Relaxed point defects in Sc2ZrN3 (Immm)

Each is one defect in a periodic cell, named by the atoms that it adds and removes. Nearby atoms may have rearranged, and its site needn't be the most stable one. Unless it was free, the lattice is the bulk crystal's, which may come from another functional.

One Sc vacancy (N27Sc17Zr9), relaxed in r2SCAN:
53
Lattice="4.8034 6.7808 4.7992 -4.8034 6.7808 4.7992 -4.8034 -6.7808 4.7992" pbc="T T T"
Zr 0 0 0.075
Sc -1.579 2.235 1.633
Sc 1.579 2.235 1.633
N -3.192 -2.251 3.206
Sc -3.159 0 3.188
N -3.192 2.251 3.206
N 0 2.387 3.232
N -4.803 -4.523 4.816
Zr -4.803 -2.257 4.805
Zr -1.573 -2.208 4.769
Zr -1.573 2.208 4.769
Zr -4.803 2.257 4.805
N -4.803 4.523 4.816
N -1.603 4.52 4.799
N 1.603 4.52 4.799
N -1.693 0 4.892
N -3.122 6.781 6.29
N 3.122 6.781 6.29
N -3.201 -2.263 6.382
Sc -6.4 0 6.409
Sc -3.207 0 6.409
Sc 0 0 6.383
N 0 2.248 6.381
N -3.201 2.263 6.382
Sc -6.382 4.546 6.432
Sc -3.224 4.546 6.432
Sc 0 4.519 6.401
N 0 6.781 6.384
Sc 0 9.042 6.401
Sc -4.803 -2.257 7.989
Sc -1.607 -2.258 7.99
N -8.008 0 8.022
N -4.803 0 8.006
N -1.598 0 8.022
Sc -4.803 2.257 7.989
Sc -1.607 2.258 7.99
N -4.803 4.394 8.031
N -1.612 4.53 8.006
Sc -1.644 6.781 7.987
N -1.612 9.032 8.006
Zr -6.407 0 9.597
Zr -3.2 0 9.597
N -6.407 2.261 9.598
N -3.2 2.261 9.598
Zr -3.231 4.573 9.569
N 0 6.781 9.592
Zr -3.231 8.988 9.569
N -3.111 6.781 9.691
N -4.803 4.533 11.18
N -1.603 4.518 11.181
N -1.603 9.043 11.181
Sc -3.196 4.523 12.789
Sc -3.196 9.038 12.789

One N vacancy (N26Sc18Zr9), relaxed in r2SCAN:
53
Lattice="4.8034 6.7808 4.7992 -4.8034 6.7808 4.7992 -4.8034 -6.7808 4.7992" pbc="T T T"
N -1.594 0 1.609
Sc -1.599 2.259 1.614
Sc -0.06 0 3.126
N -3.202 -2.262 3.209
N -3.202 2.262 3.209
N 0.005 2.253 3.212
N -4.801 -4.518 4.799
N -1.595 0 4.799
Zr -1.6 2.26 4.799
Zr 1.601 2.356 4.799
N -4.801 4.518 4.799
N -1.603 4.518 4.799
N 1.601 4.51 4.799
Zr -4.797 6.781 4.799
Zr -1.607 6.781 4.799
Zr 1.601 6.781 4.799
N -3.202 -2.262 6.39
Sc -3.202 0 6.411
N -3.202 2.262 6.39
N 0.005 2.253 6.387
Sc -6.402 4.522 6.413
Sc -3.202 4.523 6.414
Sc -0.003 4.522 6.413
N -3.202 6.781 6.403
N -0.008 6.781 6.408
Sc -3.202 9.038 6.414
Sc -0.003 9.04 6.413
Sc -6.345 0 6.472
Sc -0.06 0 6.472
Sc -1.541 6.781 7.926
Sc -4.806 -2.259 7.985
N -4.811 0 7.99
N -1.594 0 7.99
Sc -4.806 2.259 7.985
Sc -1.599 2.259 7.985
N -4.798 4.528 8.011
N -1.606 4.528 8.011
Sc 1.601 6.781 7.987
N -1.606 9.034 8.011
N -6.407 2.262 9.598
N -3.202 2.27 9.598
Zr -3.202 4.424 9.598
Zr -6.403 4.521 9.598
Zr -0.001 4.521 9.598
N -0.006 6.781 9.598
Zr -0.001 9.041 9.599
N -4.798 4.528 11.186
N -1.606 4.528 11.186
N -1.606 9.034 11.186
Sc -6.402 4.522 12.784
Sc -3.202 4.523 12.783
N -3.202 6.781 12.794
Sc -3.202 9.038 12.783
